Relaxed structures: Ag(001) on Zr-ended SrZrO3(010) (orthorhombic perovskite structure)

The metal film is strained to fit the substrate, and the learned potential PET-MAD placed it. DFT then relaxed the substrate's upper half and the film's two nearest planes, with the rest of the film rigid.

The interface (36 Ag, 24 O, 8 Sr and 8 Zr atoms), relaxed in r2SCAN+rVV10:
76
Lattice="5.7761 5.8243 0 -5.7761 5.8243 0 0 0 26.4471" pbc="T T F"
O -2.477 2.742 5.5
O -0.411 5.655 5.5
O 5.365 5.655 5.5
O -2.477 8.567 5.5
Sr -0.1 3.165 5.641
Sr -2.788 6.077 5.641
Sr 2.988 6.077 5.641
Sr -0.1 8.989 5.641
O 1.195 1.72 7.201
O -4.083 4.632 7.201
O 1.693 4.632 7.201
O 1.195 7.544 7.201
Zr 0.006 0.031 7.485
Zr -2.894 2.943 7.485
Zr 2.882 2.943 7.485
Zr 0.007 5.855 7.485
O -1.234 4.157 7.846
O -1.654 7.069 7.846
O 4.122 7.069 7.846
O -1.234 9.982 7.846
O 2.475 3.003 9.602
Sr 2.963 5.668 9.633
O -5.384 5.862 9.598
O 0.463 5.95 9.586
Sr -0.08 8.628 9.648
O 2.42 8.786 9.581
Sr -0.032 2.754 9.663
Sr -2.881 5.714 9.676
O -1.362 4.29 11.174
O 4.229 7.191 11.226
O -1.368 10.111 11.246
O -1.548 7.203 11.272
Zr 0.003 5.809 11.519
Zr 2.866 8.706 11.525
Zr 2.846 2.9 11.599
Zr 0.005 11.623 11.594
O 1.294 1.593 11.779
O -4.171 4.52 11.831
O 1.537 4.511 11.888
O 1.288 7.44 11.959
Ag 0.244 8.487 13.991
Ag -3.545 4.555 14.114
Ag 2.384 6.394 14.055
Ag -1.43 2.463 14.222
Ag 0.506 4.389 14.163
Ag -1.606 6.499 14.168
Ag 1.355 1.552 14.386
Ag 3.289 3.494 14.602
Ag 5.158 5.476 14.598
Ag -1.547 4.491 16.231
Ag 0.389 6.424 16.238
Ag 2.292 8.377 16.232
Ag 1.276 3.542 16.635
Ag -4.371 5.384 16.609
Ag 3.159 5.532 16.614
Ag -2.487 7.339 16.639
Ag -0.5 9.245 16.607
Ag -0.611 1.591 16.67
Ag 1.325 1.562 18.762
Ag -0.6 3.503 18.762
Ag 3.25 3.503 18.762
Ag -2.526 5.445 18.762
Ag 1.325 5.445 18.762
Ag 5.176 5.445 18.762
Ag -0.6 7.386 18.762
Ag 3.25 7.386 18.762
Ag 1.325 9.328 18.762
Ag -0.6 1.562 20.799
Ag -2.526 3.503 20.799
Ag 1.325 3.503 20.799
Ag -4.451 5.445 20.799
Ag -0.6 5.445 20.799
Ag 3.25 5.445 20.799
Ag -2.526 7.386 20.799
Ag 1.325 7.386 20.799
Ag -0.6 9.328 20.799

The strained film alone (36 Ag atoms), relaxed in r2SCAN+rVV10:
36
Lattice="5.7761 5.8243 0 -5.7761 5.8243 0 0 0 26.4471" pbc="T T F"
Ag -1.491 2.49 14.137
Ag 0.436 4.429 14.138
Ag -3.537 4.543 14.138
Ag 2.358 6.372 14.141
Ag -1.608 6.481 14.137
Ag 0.313 8.429 14.138
Ag 1.331 1.568 14.471
Ag 3.259 3.508 14.471
Ag 5.18 5.454 14.47
Ag -1.552 4.484 16.262
Ag 0.375 6.425 16.263
Ag 2.299 8.367 16.263
Ag -0.646 1.61 16.615
Ag 1.28 3.551 16.616
Ag -4.403 5.4 16.618
Ag 3.207 5.491 16.617
Ag -2.476 7.342 16.615
Ag -0.551 9.281 16.613
Ag 1.325 1.562 18.762
Ag -0.6 3.503 18.762
Ag 3.25 3.503 18.762
Ag -2.526 5.445 18.762
Ag 1.325 5.445 18.762
Ag 5.176 5.445 18.762
Ag -0.6 7.386 18.762
Ag 3.25 7.386 18.762
Ag 1.325 9.328 18.762
Ag -0.6 1.562 20.799
Ag -2.526 3.503 20.799
Ag 1.325 3.503 20.799
Ag -4.451 5.445 20.799
Ag -0.6 5.445 20.799
Ag 3.25 5.445 20.799
Ag -2.526 7.386 20.799
Ag 1.325 7.386 20.799
Ag -0.6 9.328 20.799

The substrate's slab alone (24 O, 8 Sr and 8 Zr atoms), relaxed in r2SCAN+rVV10:
40
Lattice="5.7761 5.8243 0 -5.7761 5.8243 0 0 0 26.4471" pbc="T T F"
O -2.477 2.742 5.5
O -0.411 5.655 5.5
O 5.365 5.655 5.5
O -2.477 8.567 5.5
Sr -0.1 3.165 5.641
Sr -2.788 6.077 5.641
Sr 2.988 6.077 5.641
Sr -0.1 8.989 5.641
O 1.195 1.72 7.201
O -4.083 4.632 7.201
O 1.693 4.632 7.201
O 1.195 7.544 7.201
Zr 0.006 0.031 7.485
Zr -2.894 2.943 7.485
Zr 2.882 2.943 7.485
Zr 0.007 5.855 7.485
O -1.234 4.157 7.846
O -1.654 7.069 7.846
O 4.122 7.069 7.846
O -1.234 9.982 7.846
O 2.471 2.969 9.582
O -5.36 5.88 9.583
O 0.416 5.88 9.583
O 2.47 8.793 9.582
Sr -0.068 2.789 9.712
Sr -2.823 5.703 9.711
Sr 2.953 5.703 9.711
Sr -0.068 8.614 9.712
O -1.372 4.296 11.314
O -1.521 7.209 11.313
O 4.255 7.209 11.313
O -1.372 10.12 11.315
Zr 2.824 2.888 11.532
Zr -5.708 5.801 11.533
Zr 0.068 5.801 11.533
Zr 2.824 8.713 11.531
O 1.32 1.575 11.84
O -4.208 4.484 11.839
O 1.568 4.484 11.839
O 1.32 7.399 11.84

The strained film alone (36 Ag atoms), relaxed in r2SCAN+rVV10:
36
Lattice="5.7761 5.8243 0 -5.7761 5.8243 0 0 0 26.4471" pbc="T T F"
Ag 1.349 2.287 13.778
Ag -0.577 4.228 13.778
Ag 3.274 4.228 13.778
Ag -2.502 6.169 13.778
Ag 1.349 6.169 13.778
Ag 5.199 6.169 13.778
Ag -0.577 8.111 13.778
Ag 3.274 8.111 13.778
Ag 1.349 10.052 13.778
Ag -0.576 2.287 15.955
Ag -2.502 4.228 15.955
Ag 1.349 4.228 15.955
Ag -4.427 6.17 15.955
Ag -0.576 6.17 15.955
Ag 3.274 6.17 15.955
Ag -2.502 8.111 15.955
Ag 1.349 8.111 15.955
Ag -0.576 10.053 15.955
Ag 1.351 2.287 18.163
Ag -0.575 4.229 18.163
Ag 3.276 4.229 18.163
Ag -2.5 6.17 18.163
Ag 1.351 6.17 18.163
Ag 5.201 6.17 18.163
Ag -0.575 8.111 18.163
Ag 3.276 8.111 18.163
Ag 1.351 10.053 18.163
Ag -0.575 2.287 20.201
Ag -2.5 4.229 20.201
Ag 1.351 4.229 20.201
Ag -4.425 6.17 20.201
Ag -0.575 6.17 20.201
Ag 3.276 6.17 20.201
Ag -2.5 8.111 20.201
Ag 1.351 8.111 20.201
Ag -0.575 10.053 20.201
